Relaxed surfaces of Ca5SiP2O12 (P212121)

Miller indices refer to the conventional cell with roughly a = 6.8 Å, b = 10.2 Å, c = 15.6 Å. A slab's termination, or an adsorbate's site, needn't be the most stable one. Unless it was free, the lattice is the bulk crystal's, which may come from another functional.

A (203) slab (80 Ca, 192 O, 32 P and 16 Si atoms), relaxed in r2SCAN with the first 134 atoms held:
320
Lattice="10.0745 0 0 0 36.8175 0 0 0 26.8203" pbc="T T F"
O 5.85 12.853 11.223
O 9.769 25.857 11.303
O 9.261 31.351 11.281
O 0.451 10.315 11.361
O 7.29 17.298 11.442
P 4.247 21.916 11.441
O 4.563 28.613 11.358
O 7.753 35.656 11.422
P 0.79 3.594 11.498
Ca 3.41 6.131 11.523
Ca 8.191 21.887 11.514
Ca 6.92 3.538 11.554
Ca 1.688 24.55 11.606
O 3.543 23.256 11.746
Si 8.745 0.087 11.778
O 1.462 4.946 11.81
P 6.359 18.479 11.779
Ca 1.627 0.628 11.938
Ca 9.383 6.222 11.902
Ca 5.646 24.551 11.872
Ca 4.428 33.712 11.939
Ca 5.728 0.243 12.006
O 7.78 1.392 12.015
Si 6.367 6.493 11.955
O 2.743 14.214 11.99
Ca 0.691 15.363 12
Ca 3.35 18.956 11.962
O 7.258 19.717 12.003
P 8.753 24.907 11.971
P 3.716 27.516 12.035
O 2.22 32.706 12.003
Ca 8.387 33.467 12.044
Si 1.33 9.113 12.051
Ca 4.346 9.384 12.103
Ca 6.665 14.978 12.068
Ca 9.466 18.711 12.067
Ca 0.609 27.872 12.133
O 6.499 10.66 12.196
Si 3.707 15.518 12.227
P 1.321 33.944 12.226
O 8.58 29.167 12.26
Ca 6.725 27.873 12.4
Ca 8.447 9.474 12.483
P 5.827 12.012 12.507
Ca 1.883 12.067 12.452
Ca 3.154 30.536 12.491
O 5.488 5.291 12.645
O 2.715 16.767 12.584
O 9.601 23.81 12.647
P 9.285 30.507 12.564
O 2.253 35.125 12.563
O 4.224 21.073 12.724
O 4.732 26.566 12.703
O 0.813 2.752 12.782
O 0.242 8.126 12.752
O 7.822 25.686 12.92
O 7.359 7.317 12.959
O 4.399 11.704 13.031
O 3.575 0.836 13.14
O 5.511 18.295 13.055
O 2.817 28.214 13.082
O 0.639 30.15 13.055
O 2.294 9.849 13.153
O 1.494 19.343 13.205
O 9.624 36.75 13.155
O 4.795 15.267 13.412
O 9.833 16.9 13.408
O 0.306 33.709 13.364
O 5.343 35.276 13.457
O 6.532 12.824 13.615
O 7.854 3.953 13.738
O 7.332 22.318 13.667
O 8.612 31.331 13.681
O 4.587 32.234 13.665
O 5.676 2.017 13.765
O 0.474 13.872 13.765
O 9.436 20.463 13.789
O 2.784 6.481 13.9
O 2.322 24.85 13.861
O 5.85 29.415 14.038
O 9.769 5.601 14.117
O 9.261 11.095 14.096
O 5.279 24.041 14.068
O 4.563 8.357 14.173
O 7.753 15.4 14.236
O 0.451 26.876 14.176
Ca 8.191 1.631 14.329
P 4.247 1.66 14.256
P 0.79 20.155 14.313
Ca 3.41 22.693 14.337
O 7.29 33.86 14.257
Ca 1.688 4.294 14.421
Ca 6.92 20.1 14.368
O 3.543 3 14.56
Si 8.745 16.649 14.593
O 1.462 21.507 14.625
P 6.359 35.04 14.594
Ca 5.646 4.295 14.687
Ca 9.383 22.784 14.717
P 8.753 4.651 14.786
P 3.716 7.26 14.849
O 2.22 12.45 14.817
Ca 4.428 13.456 14.753
Ca 5.728 16.805 14.82
Ca 1.627 17.189 14.753
O 7.78 17.953 14.83
Si 6.367 23.054 14.77
O 2.743 30.775 14.805
Ca 0.691 31.924 14.815
Ca 3.35 35.518 14.777
O 7.258 36.279 14.818
Ca 0.609 7.616 14.948
Ca 8.387 13.211 14.858
Si 1.33 25.674 14.866
Ca 4.346 25.945 14.918
Ca 6.665 31.539 14.882
Ca 9.466 35.273 14.882
P 1.321 13.688 15.041
O 6.499 27.221 15.01
Si 3.707 32.08 15.042
O 8.58 8.911 15.075
Ca 6.725 7.617 15.214
Ca 3.154 10.28 15.306
Ca 8.447 26.036 15.298
Ca 1.883 28.629 15.267
P 5.827 28.573 15.322
P 9.285 10.251 15.379
O 2.253 14.869 15.378
O 2.715 33.329 15.399
O 4.224 0.817 15.539
O 9.601 3.554 15.462
O 4.732 6.31 15.518
O 5.488 21.853 15.459
O 0.813 19.314 15.597
O 3.193 4.358 7.738
O 5.507 2.353 7.763
O 9.752 20.471 7.781
O 1.825 22.858 7.875
O 0.808 17.585 8.024
O 5.374 5.766 8.115
O 4.542 36.252 8.148
O 7.564 7.778 8.217
O 9.706 24.204 8.245
O 7.622 26.126 8.159
O 9.665 9.322 8.312
O 2.517 10.183 8.383
O 5.368 27.735 8.394
O 2.543 28.524 8.406
O 4.245 12.162 8.476
P 3.994 5.248 8.643
O 0.651 30.644 8.614
O 7.464 0.881 8.686
Ca 7.49 5.465 8.679
O 7.525 19.144 8.738
Ca 7.519 23.979 8.685
O 8.758 15.002 8.817
Ca 8.816 17.273 8.81
P 1.001 23.74 8.784
O 6.431 33.324 8.803
P 6.45 2.037 8.875
Si 8.651 20.368 8.898
Ca 3.508 26.521 8.856
Ca 3.551 2.316 9.027
O 3.277 6.631 8.973
Ca 5.337 7.901 9.013
Ca 1.574 8.071 8.954
Ca 9.672 26.452 9.011
P 8.646 8.459 9.086
O 2.472 16.037 9.143
Ca 1.419 20.917 9.067
Si 6.495 26.825 9.115
O 2.632 34.488 9.132
Ca 6.417 35.554 9.056
O 7.408 3.278 9.174
P 3.551 10.994 9.18
O 7.676 21.696 9.151
O 1.721 25.083 9.166
Ca 0.443 11.237 9.341
Ca 4.452 17.112 9.328
P 1.563 17.293 9.289
Si 1.477 29.403 9.257
Ca 4.517 29.62 9.251
Ca 0.779 35.589 9.306
O 8.548 12.532 9.407
Ca 5.801 20.584 9.352
O 6.544 30.867 9.445
Si 3.612 35.795 9.356
Ca 9.336 2.153 9.503
Ca 2.021 32.271 9.644
O 2.515 0.184 9.746
O 9.505 7.339 9.747
O 4.672 10.042 9.715
Ca 6.665 11.345 9.734
O 2.574 18.43 9.681
Ca 8.555 29.806 9.706
Ca 3.072 13.891 9.756
P 9.158 13.913 9.8
O 5.624 25.55 9.767
P 5.993 32.266 9.805
O 0.633 13.63 9.874
O 0.331 28.398 9.9
O 4.436 32.08 9.915
O 4.208 4.536 9.999
O 7.889 9.358 10.098
O 0.786 22.957 10.123
O 5.633 1.84 10.199
O 7.361 27.709 10.194
O 1.44 2.785 10.35
O 9.477 20.178 10.348
O 3.607 21.07 10.31
O 2.756 11.634 10.357
O 0.512 17.123 10.437
O 2.412 30.128 10.414
O 9.819 0.315 10.558
O 5.329 18.714 10.634
O 4.67 35.552 10.609
O 7.316 5.766 10.844
O 4.629 15.629 10.86
O 9.416 3.913 11.028
O 5.694 22.24 10.996
O 7.858 24.174 10.951
O 0.46 34.134 10.952
O 2.336 8.31 11.053
O 2.782 26.718 11.116
O 5.3 7.497 11.207
O 8.74 14.33 11.229
O 6.432 32.711 11.226
O 3.702 17.837 15.591
O 0.262 24.67 15.614
O 1.394 36.273 15.594
O 7.819 5.449 15.704
O 0.656 9.927 15.824
O 7.373 23.857 15.767
O 4.378 28.254 15.792
O 2.821 7.993 15.869
O 5.497 34.85 15.869
O 9.667 16.539 15.96
O 2.279 26.401 15.976
O 0.292 13.453 16.186
O 9.707 33.432 16.211
O 4.782 31.852 16.263
O 7.449 2.039 16.406
O 5.549 15.044 16.383
O 8.644 11.097 16.51
O 4.439 11.989 16.473
O 7.793 20.533 16.463
O 6.477 29.382 16.47
O 2.324 4.458 16.626
O 0.596 30.327 16.621
O 5.823 9.21 16.697
O 2.852 22.809 16.722
O 9.246 27.631 16.821
O 9.473 0.088 16.905
O 5.369 3.769 16.92
O 5.67 18.537 16.946
P 4.121 18.254 17.02
P 0.955 36.718 17.015
Ca 3.518 2.361 17.115
O 0.587 6.617 17.054
O 7.611 13.737 17.14
Ca 8.109 18.276 17.064
Ca 1.628 20.822 17.086
O 9.709 22.125 17.106
O 4.468 24.828 17.073
O 7.552 31.983 17.075
Ca 7.058 36.714 17.177
Ca 4.298 30.014 17.317
O 1.507 1.301 17.375
O 3.511 19.635 17.413
Ca 0.764 11.583 17.468
P 6.6 14.874 17.531
Ca 9.49 15.055 17.493
Ca 5.48 20.93 17.48
Si 8.649 33.189 17.464
Ca 5.816 33.395 17.514
Ca 9.555 2.547 17.57
Si 6.514 2.764 17.563
P 8.588 21.173 17.64
O 2.371 28.889 17.646
Si 1.458 5.342 17.705
O 6.758 7.084 17.654
O 2.639 10.471 17.669
O 7.51 16.131 17.677
P 3.609 23.708 17.735
O 7.67 34.497 17.688
Ca 4.635 5.715 17.809
Ca 6.456 11.25 17.753
Ca 0.299 24.266 17.807
O 8.314 25.536 17.848
Ca 8.589 29.851 17.793
Ca 1.379 33.431 17.764
Si 3.614 11.799 17.922
Ca 6.612 24.096 17.866
P 1.413 30.13 17.945
Ca 8.545 5.646 17.964
P 6.038 8.427 18.036
Ca 3.779 14.894 18.01
O 3.721 17.165 18.003
O 1.394 35.661 18.017
Ca 2.481 8.188 18.136
O 2.487 13.023 18.082
Ca 2.453 26.702 18.142
O 2.427 31.286 18.135
O 5.688 1.523 18.206
P 9.031 26.919 18.178
O 9.282 20.005 18.344
O 7.581 3.643 18.414
O 0.331 4.432 18.427
O 7.555 21.984 18.437
O 4.628 22.845 18.509
O 4.669 7.963 18.575
O 2.527 24.389 18.603
O 2.585 6.041 18.662
O 0.337 26.402 18.705
O 9.579 32.733 18.672
O 5.845 14.582 18.797
O 6.862 9.31 18.945
O 4.714 11.696 19.039
O 8.23 27.809 19.082
O 0.47 29.814 19.057

A (112) slab (60 Ca, 144 O, 24 P and 12 Si atoms), relaxed in r2SCAN with the first 134 atoms held:
240
Lattice="12.1176 0 0 -4.634 19.0322 0 0 0 31.1684" pbc="T T F"
O -0.005 9.925 11.931
Ca -2.676 12.822 11.929
Ca 1.697 3.228 12.037
O 6.937 12.887 11.987
O 4.202 3.303 12.081
O 6.542 9.775 12.138
Ca 4.248 18.361 12.092
O 6.421 17.283 12.203
O 7.085 3.755 12.341
Ca 8.348 5.817 12.256
O 1.679 12.538 12.309
O 4.054 13.274 12.337
O -1.437 16.95 12.273
O 5.286 0.767 12.395
O 8.964 10.448 12.479
O 0.599 7.057 12.59
Ca 5.719 15 12.591
O -3.097 15.124 12.572
O 8.351 1.559 12.664
Ca -1.485 8.381 12.73
O 2.715 1.352 12.95
Si 4.246 1.905 12.939
Ca 0.677 17.423 13.04
Ca 5.553 11.604 13.262
Ca 5.644 8.014 13.375
Ca 10.547 2.132 13.452
P 6.894 17.685 13.619
O -3.779 18.227 13.601
Ca 0.585 11.121 13.785
O 2.768 18.076 13.807
Ca 5.42 4.528 13.906
O -1.551 12.424 13.894
O 2.118 4.548 14.03
O 2.111 9.112 14.005
O 7.004 6.258 14.148
O 9.511 6.994 14.147
O 5.917 18.758 14.136
O 4.135 15.763 14.163
O 0.431 2.743 14.321
Ca 2.791 13.827 14.326
Ca 6.812 1.176 14.374
O 4.76 2.323 14.438
O 4.683 9.82 14.392
O 6.95 16.395 14.463
Ca 1.682 6.859 14.571
Ca -2.661 16.351 14.604
O 9.529 3.93 14.698
O 4.189 6.738 14.657
O -0.953 9.611 14.676
Si 3.046 16.812 14.796
Si 3.151 9.98 14.92
O 2.637 11.535 14.857
O 1.628 15.989 14.863
O -0.841 18.04 14.906
Ca 1.844 0.827 14.995
Si 8.093 7.183 14.951
O 7.484 8.699 14.975
Ca 8.967 10.537 14.978
O 5.262 13.328 14.989
P 1.284 3.788 15.072
O 6.966 11.552 15.292
P -1.259 13.021 15.285
O -1.578 14.527 15.402
O 7.132 3.382 15.504
O 0.265 12.875 15.536
O 8.948 1.68 15.58
P 8.656 3.188 15.72
O 0.458 4.825 15.859
O 2.135 3.001 16.104
Ca 10.461 5.7 16.072
P 4.245 6.332 16.144
O -0.138 7.665 16.085
P -0.709 9.097 16.11
P 6.113 12.589 16.056
Ca 5.495 15.569 16.071
O 5.718 0.208 16.177
O 4.718 4.861 16.198
O 3.655 17.301 16.231
O -2.132 12.277 16.306
P -0.27 18.504 16.26
O 8.371 6.631 16.458
Ca 5.7 9.529 16.457
O 3.195 9.594 16.514
O 0.46 0.009 16.608
Ca 0.507 15.067 16.619
Ca 5.439 18.966 16.564
O 2.8 6.482 16.665
O 2.679 13.99 16.73
Ca 4.606 2.524 16.783
O -2.062 9.245 16.836
O 6.939 13.656 16.8
O 3.343 0.461 16.868
O 0.312 9.98 16.864
O -3.09 16.506 16.922
O 5.222 7.154 17.006
O 8.975 3.763 17.117
Ca 1.977 11.707 17.118
O 5.279 11.831 17.099
O -0.025 17.298 17.191
Ca 6.89 5.087 17.257
O 6.456 17.091 17.477
Si -4.13 17.643 17.466
Ca -3.064 14.129 17.567
Ca 1.811 8.31 17.789
Ca 1.902 4.72 17.903
Ca 2.171 17.871 17.979
P 3.153 14.392 18.146
O 4.597 14.933 18.128
Ca 8.961 7.827 18.312
O -0.974 14.782 18.334
Ca 1.678 1.234 18.433
O 6.825 9.13 18.421
O 10.487 5.818 18.532
O 10.494 1.254 18.557
O 3.262 2.965 18.675
O 5.769 3.7 18.674
O 0.393 12.47 18.69
O 2.175 15.465 18.663
O 4.173 18.482 18.848
O 0.941 6.526 18.919
Ca -0.951 10.534 18.853
Ca -1.564 16.915 18.901
O 3.208 13.102 18.99
O -3.616 18.062 18.965
Ca 10.058 3.565 19.098
Ca 5.715 13.058 19.131
O 5.787 0.637 19.225
O 0.447 3.445 19.184
O 7.422 6.318 19.203
Si -0.696 13.519 19.323
Si -0.591 6.686 19.447
O -1.105 8.241 19.384
O -2.114 12.695 19.39
O 7.535 14.746 19.433
O 8.095 6.558 7.722
Ca 5.85 6.494 7.814
O 9.232 3.976 8.09
O 6.601 4.56 8.432
Si 8.15 5.1 8.497
Ca 9.13 1.831 8.748
Ca -2.595 11.347 9.048
O 11.216 2.32 9.283
Ca 9.279 7.739 9.493
O 5.873 7.972 9.538
Ca 4.289 14.275 9.508
O 2.262 15.494 9.491
O 4.414 5.988 9.649
O -1.424 9.536 9.629
O 5.752 12.36 9.602
O 1.247 10.282 9.729
O 0.543 0.007 9.773
O 8.407 13.004 9.834
Ca 10.66 4.385 9.96
O 8.573 5.556 10.024
Ca 6.946 17.047 10.001
O 7.93 10.042 10.123
O 1.186 7.144 10.18
Ca 5.353 10.218 10.163
O 2.826 12.791 10.158
O 6.386 14.802 10.236
O 10.102 0.206 10.259
Si 11.528 1.064 10.26
O 7.68 2.434 10.352
Si -0.208 10.41 10.355
O -0.872 11.95 10.357
Si 6.906 13.232 10.368
Ca 5.692 4.044 10.451
P 5.062 7.064 10.527
Ca 0.675 13.788 10.518
O -3.052 16.584 10.494
P 2.527 16.206 10.841
O -1.222 6.666 10.945
O -1.298 14.757 10.933
O 2.26 17.7 10.923
O 4.074 16.02 11.108
O 0.495 4.906 11.169
P 0.321 6.446 11.184
O 4.179 8.035 11.326
Ca 2.036 8.955 11.389
P -2.209 15.821 11.52
Ca -2.726 18.763 11.529
O 5.944 6.318 11.571
P 7.99 9.631 11.605
P 3.039 12.344 11.595
O -0.072 1.615 11.725
O 8.454 8.158 11.683
O 3.65 10.926 11.688
P 8.149 2.792 11.757
O 9.51 3.53 11.783
O 1.666 15.482 11.909
O 3.709 5.444 19.448
Ca 5.507 16.679 19.417
Si 4.354 3.936 19.462
Ca 5.269 7.274 19.526
P 9.615 0.553 19.602
O 1.446 10.02 19.615
P 7.04 9.742 19.833
O 3.222 8.312 19.95
O 6.82 11.292 19.9
O 3.327 0.219 19.993
O 8.583 9.607 20.162
O 0.409 17.472 20.202
O 8.753 1.615 20.269
P 0.232 18.977 20.272
Ca 6.644 2.423 20.436
Ca 1.648 12.334 20.563
O 5.832 18.761 20.603
P 0.509 3.099 20.693
O 8.253 4.433 20.717
P 7.601 5.873 20.689
P 2.311 9.303 20.674
O 0.971 1.61 20.844
O 6.169 9.014 20.817
O -0.136 13.864 20.809
P 7.978 15.224 20.837
Ca 2.037 6.178 20.855
O -2.771 15.983 20.86
O 4.642 3.441 20.975
Ca 8.783 11.853 20.991
Ca -4.169 18.365 21.013
O -0.57 6.337 21.067
O -1.194 10.704 21.216
O 11.213 3.285 21.265
O 6.909 16.216 21.325
O 1.563 3.939 21.438
O 6.262 5.97 21.351
O 8.713 6.741 21.393
Ca 3.223 1.987 21.486
Ca -1.863 8.458 21.461
O 5.134 0.654 21.625
O 2.928 10.408 21.564
O 1.476 8.429 21.684
O 8.209 14.003 21.761
Ca 10.07 5.007 21.98
Ca -1.629 14.442 22.198
P -0.817 11.192 22.637
O 0.629 11.757 22.675
O -1.85 12.26 23.013
Ca 1.571 9.876 23.338
O -0.767 9.909 23.507

A (101) slab (40 Ca, 96 O, 16 P and 8 Si atoms), relaxed in r2SCAN with the first 74 atoms held:
160
Lattice="10.0745 0 0 0 16.7989 0 0 0 29.0158" pbc="T T F"
O 5.488 6.857 11.734
Si 8.745 1.581 11.751
Ca 1.627 2.141 11.818
O 7.78 2.907 11.767
Ca 5.728 1.773 11.95
O 9.261 12.821 12.192
O 0.813 4.377 12.295
Ca 4.428 15.259 12.445
Ca 8.387 15.035 12.589
O 4.563 10.136 12.727
O 2.22 14.278 12.676
P 1.321 15.537 12.689
O 2.784 8.24 12.772
O 2.253 16.757 12.824
O 3.575 2.547 12.968
O 7.854 5.721 13.036
O 9.624 1.66 13.135
O 9.769 7.409 13.134
O 5.676 3.817 13.387
O 8.58 10.833 13.523
Ca 3.154 12.221 13.522
P 3.716 9.167 13.577
Ca 0.609 9.535 13.615
P 9.285 12.205 13.598
O 5.343 0.256 13.679
Ca 1.688 6.171 13.652
O 0.306 15.495 13.85
P 4.247 3.547 13.931
Ca 5.646 6.217 13.914
Ca 6.725 9.58 13.877
Ca 8.191 3.531 14.007
O 3.543 4.919 14.006
P 8.753 6.585 13.952
O 0.639 11.935 14.142
O 4.732 8.342 14.395
O 4.587 14.092 14.394
O 2.817 10.03 14.493
O 8.612 13.204 14.561
O 7.29 15.794 14.705
P 6.359 0.215 14.84
O 9.601 5.616 14.802
O 7.822 7.512 14.757
Ca 3.35 0.716 14.94
O 7.258 1.474 14.853
Ca 9.466 0.492 15.084
O 5.85 11.375 15.234
O 4.224 2.93 15.337
Ca 0.691 13.979 15.579
Ca 6.665 13.611 15.711
O 2.322 6.845 15.825
O 0.451 8.895 15.795
O 2.743 12.845 15.762
Si 3.707 14.17 15.778
O 2.715 15.462 15.92
O 5.511 0.248 16.129
O 1.494 1.306 16.1
O 7.332 4.316 16.058
O 5.279 6.082 16.164
O 9.436 2.508 16.489
O 6.499 9.375 16.56
Ca 1.883 10.806 16.577
P 5.827 10.76 16.641
Ca 3.41 4.798 16.656
Si 1.33 7.826 16.677
Ca 4.346 8.101 16.683
O 9.833 15.73 16.711
Ca 9.383 4.951 17.015
Si 6.367 5.227 17.021
Ca 8.447 8.255 17.042
O 4.795 14.121 16.988
Ca 6.92 2.247 17.121
P 0.79 2.292 17.057
O 1.462 3.677 17.138
O 4.399 10.544 17.209
O 5.38 3.187 7.448
O 4.31 0.455 8.298
O 7.33 1.852 8.541
Ca 3.551 2.667 8.626
P 6.349 3.066 8.6
O 7.256 4.294 8.789
Ca 9.206 3.321 9.156
Ca 6.319 16.643 9.25
O 6.314 14.397 9.351
O 2.521 15.44 9.458
Ca 0.622 16.621 9.547
Si 3.478 16.746 9.583
O 0.566 11.68 9.704
O 2.508 9.616 9.773
O 2.374 1.164 9.857
O 5.457 2.949 9.909
O 1.578 3.938 9.912
O 7.441 7.077 10.026
O 5.288 8.805 10.001
O 9.549 5.224 10.337
O 6.522 12.077 10.395
O 9.795 1.636 10.491
Si 1.415 10.552 10.513
Ca 4.465 10.813 10.487
Ca 1.927 13.421 10.457
P 5.951 13.508 10.536
Ca 3.411 7.726 10.579
O 4.403 13.319 10.741
O 4.608 16.749 10.779
P 0.904 4.959 10.871
Ca 6.976 5.07 10.947
O 1.621 6.32 10.944
Ca 9.404 7.612 10.85
Si 6.385 7.983 10.854
Ca 8.524 11.051 10.895
O 0.282 9.637 11.291
O 0.447 15.498 11.41
O 7.756 0.291 11.551
O 2.345 11.448 11.556
O 7.339 9.005 11.73
O 6.44 14.193 11.84
O 0.514 12.625 17.527
O 0.266 6.969 17.565
O 2.291 8.733 17.639
O 6.495 11.767 17.614
O 7.41 6.233 17.793
O 7.838 0.22 17.943
O 7.715 14.41 17.882
Si 8.779 15.659 17.95
O 5.546 4.268 18.018
O 3.426 2.177 18.078
Ca 5.772 15.995 18.108
Ca 1.716 16.126 18.08
O 9.275 10.047 18.281
Ca 4.244 12.562 18.37
O 0.72 1.692 18.484
Ca 8.531 12.257 18.794
O 2.327 13.939 18.757
O 2.889 5.493 18.934
O 2.304 11.503 18.88
P 1.33 12.769 18.861
O 4.562 7.486 19.019
O 5.661 1.449 19.073
O 8.012 3.098 19.107
P 4.105 1.42 19.208
O 3.722 16.724 19.183
O 9.709 15.805 19.273
Ca 1.962 3.414 19.514
O 9.905 4.763 19.467
O 8.436 8.141 19.669
Ca 2.567 9.41 19.712
P 9.119 9.561 19.749
Ca 9.007 1.047 19.776
P 3.711 6.456 19.829
Ca 0.48 6.917 19.794
Ca 6.711 6.759 19.856
O 0.37 12.759 20.004
Ca 5.734 3.604 20.118
P 8.79 3.93 20.169
O 0.449 9.206 20.322
O 3.761 2.221 20.499
O 8.302 10.582 20.493
O 2.667 7.268 20.632
O 4.721 5.665 20.681
O 7.737 4.86 20.808
O 9.486 2.93 21.089

A (101) slab (60 Ca, 144 O, 24 P and 12 Si atoms), relaxed in r2SCAN with the first 74 atoms held:
240
Lattice="10.0745 0 0 0 16.7989 0 0 0 35.1849" pbc="T T F"
P 6.359 0.215 14.84
O 9.601 5.616 14.802
Ca 3.35 0.716 14.94
O 7.258 1.474 14.853
Ca 9.466 0.492 15.084
O 5.85 11.375 15.234
O 4.224 2.93 15.337
Ca 0.691 13.979 15.579
Ca 6.665 13.611 15.711
O 2.322 6.845 15.825
O 0.451 8.895 15.795
O 2.743 12.845 15.762
Si 3.707 14.17 15.778
O 2.715 15.462 15.92
O 5.511 0.248 16.129
O 1.494 1.306 16.1
O 7.332 4.316 16.058
O 5.279 6.082 16.164
O 9.436 2.508 16.489
O 6.499 9.375 16.56
Ca 1.883 10.806 16.577
P 5.827 10.76 16.641
Ca 3.41 4.798 16.656
Si 1.33 7.826 16.677
Ca 4.346 8.101 16.683
O 9.833 15.73 16.711
Ca 9.383 4.951 17.015
Si 6.367 5.227 17.021
Ca 8.447 8.255 17.042
O 4.795 14.121 16.988
Ca 6.92 2.247 17.121
P 0.79 2.292 17.057
O 1.462 3.677 17.138
O 4.399 10.544 17.209
O 0.242 6.97 17.534
O 2.294 8.737 17.64
O 6.532 11.747 17.598
O 0.474 12.805 17.57
O 7.753 14.39 17.778
O 7.78 0.208 17.936
O 5.488 4.158 17.903
O 7.359 6.208 17.873
Si 8.745 15.681 17.92
Ca 1.627 16.24 17.987
Ca 5.728 15.873 18.119
O 9.261 10.122 18.361
O 0.813 1.678 18.464
Ca 4.428 12.56 18.614
O 2.22 11.579 18.845
Ca 8.387 12.336 18.758
O 2.784 5.541 18.941
O 4.563 7.437 18.896
P 1.321 12.837 18.858
O 2.253 14.058 18.993
O 3.575 16.647 19.137
O 7.854 3.022 19.205
O 9.769 4.71 19.303
O 9.624 15.759 19.304
O 5.676 1.118 19.556
P 3.716 6.468 19.746
O 8.58 8.134 19.692
Ca 3.154 9.522 19.691
Ca 1.688 3.472 19.821
Ca 0.609 6.836 19.784
P 9.285 9.506 19.768
O 5.343 14.356 19.848
Ca 6.725 6.881 20.046
O 0.306 12.796 20.019
P 4.247 0.848 20.1
Ca 5.646 3.518 20.083
P 8.753 3.886 20.121
Ca 8.191 0.831 20.176
O 3.543 2.219 20.175
O 0.639 9.235 20.311
O 5.3 3.244 7.413
O 4.246 0.484 8.312
O 7.247 1.902 8.502
Ca 3.45 2.696 8.576
P 6.264 3.116 8.568
O 7.182 4.34 8.763
Ca 9.152 3.346 9.079
Ca 6.278 16.683 9.217
O 6.368 14.441 9.361
O 1.514 4.009 9.51
O 2.477 15.465 9.459
Ca 0.585 16.637 9.57
Si 3.435 16.77 9.607
O 0.582 11.731 9.74
O 2.546 9.685 9.778
O 2.346 1.188 9.928
O 5.363 2.986 9.866
O 5.346 8.873 9.91
O 7.543 7.183 10.001
O 9.723 1.665 10.425
O 9.566 5.179 10.384
O 6.553 12.097 10.353
O 1.639 6.409 10.5
Ca 3.475 7.788 10.536
Si 1.449 10.605 10.532
Ca 4.496 10.856 10.464
Ca 1.932 13.468 10.487
P 5.977 13.52 10.509
P 1.022 5 10.596
Ca 9.554 7.628 10.729
O 4.427 13.341 10.69
Si 6.453 8.091 10.788
O 4.575 16.722 10.79
Ca 7.051 5.165 10.892
Ca 8.567 11.113 10.925
O 0.324 9.667 11.294
O 7.655 0.295 11.448
O 0.426 15.534 11.453
O 2.37 11.493 11.584
Si 8.631 1.588 11.654
O 7.709 2.935 11.666
O 5.553 6.967 11.661
O 7.343 9.142 11.685
Ca 5.611 1.8 11.851
Ca 1.55 2.117 11.892
O 6.444 14.152 11.851
O 1.293 4.436 12.006
O 9.316 12.892 12.287
Ca 4.474 15.199 12.461
Ca 8.32 15.064 12.586
O 4.541 10.093 12.698
O 2.216 14.318 12.698
P 1.291 15.552 12.743
O 2.774 8.189 12.81
O 2.173 -0.001 12.9
O 9.527 1.638 13.033
O 3.548 2.536 12.982
O 9.798 7.332 13.039
O 7.835 5.693 13.064
O 5.665 3.789 13.379
O 8.63 10.846 13.521
P 3.716 9.144 13.584
Ca 0.602 9.518 13.589
Ca 3.169 12.184 13.582
O 5.357 0.268 13.663
Ca 1.711 6.143 13.669
P 9.323 12.216 13.666
Ca 6.731 9.623 13.828
P 4.24 3.537 13.932
Ca 5.626 6.241 13.862
P 8.769 6.576 13.921
O 0.26 15.479 13.881
Ca 8.031 3.512 13.984
O 3.56 4.919 14.018
O 0.675 11.92 14.197
O 4.745 8.335 14.398
O 4.587 14.079 14.406
O 2.822 10.001 14.506
O 7.879 7.557 14.702
O 8.644 13.164 14.668
O 7.297 15.8 14.708
O 4.721 5.656 20.586
O 2.801 7.344 20.643
O 4.605 11.405 20.56
O 8.618 10.504 20.735
O 7.81 4.823 20.905
O 7.288 13.103 20.888
O 9.588 2.93 20.995
P 6.353 14.326 21.004
O 7.241 15.585 21.005
Ca 3.331 14.873 21.149
Ca 9.414 14.55 21.237
O 5.899 8.708 21.398
O 4.265 0.226 21.5
Ca 0.709 11.258 21.768
O 0.431 6.158 21.938
Ca 6.708 10.944 21.931
Si 3.729 11.559 21.923
O 2.306 4.129 22.01
O 2.684 12.796 22.024
O 2.856 10.164 22.051
O 7.272 1.659 22.192
O 1.388 15.448 22.193
O 5.216 3.398 22.331
O 5.507 14.364 22.293
O 9.315 16.617 22.564
O 6.493 6.702 22.746
Ca 1.763 8.078 22.701
Si 1.297 5.09 22.834
P 5.812 8.077 22.797
Ca 4.301 5.392 22.898
O 9.77 12.934 22.858
Ca 3.459 1.903 22.956
Si 6.37 2.617 23.149
P 0.666 16.426 23.121
O 1.276 1.038 23.25
Ca 9.319 2.276 23.218
Ca 8.45 5.614 23.164
O 4.819 11.613 23.154
O 4.353 7.832 23.275
Ca 6.833 16.407 23.287
O 0.22 4.275 23.74
O 0.431 9.9 23.657
O 2.226 6.036 23.808
O 6.414 9.1 23.796
O 7.404 3.623 23.913
O 7.662 11.718 24.098
Si 8.734 12.955 24.118
O 7.812 14.333 24.098
O 5.585 1.667 24.21
Ca 1.631 13.431 24.208
O 3.387 16.484 24.175
Ca 4.108 9.901 24.314
Ca 5.731 13.362 24.298
O 9.224 7.369 24.462
O 0.639 15.811 24.554
O 2.225 11.26 24.857
O 2.235 8.817 25.003
Ca 8.444 9.566 24.993
P 1.252 10.07 24.986
O 2.856 2.771 25.164
O 4.519 4.783 25.195
O 3.599 14.167 25.194
O 5.571 15.64 25.201
O 7.98 0.419 25.262
P 4.012 15.645 25.289
O 9.684 13.133 25.424
O 9.824 2.129 25.638
Ca 1.791 0.746 25.676
O 8.408 5.457 25.869
Ca 2.531 6.745 25.864
P 9.079 6.882 25.932
Ca 8.984 15.17 25.905
P 3.671 3.769 26.029
Ca 6.679 4.074 25.993
Ca 0.45 4.266 25.961
O 0.304 10.074 26.138
Ca 5.662 0.961 26.303
P 8.74 1.254 26.332
O 0.417 6.545 26.496
O 3.64 16.385 26.602
O 8.258 7.899 26.677
O 2.628 4.599 26.81
O 4.695 3.009 26.894
O 7.674 2.144 26.998
O 9.496 0.257 27.212
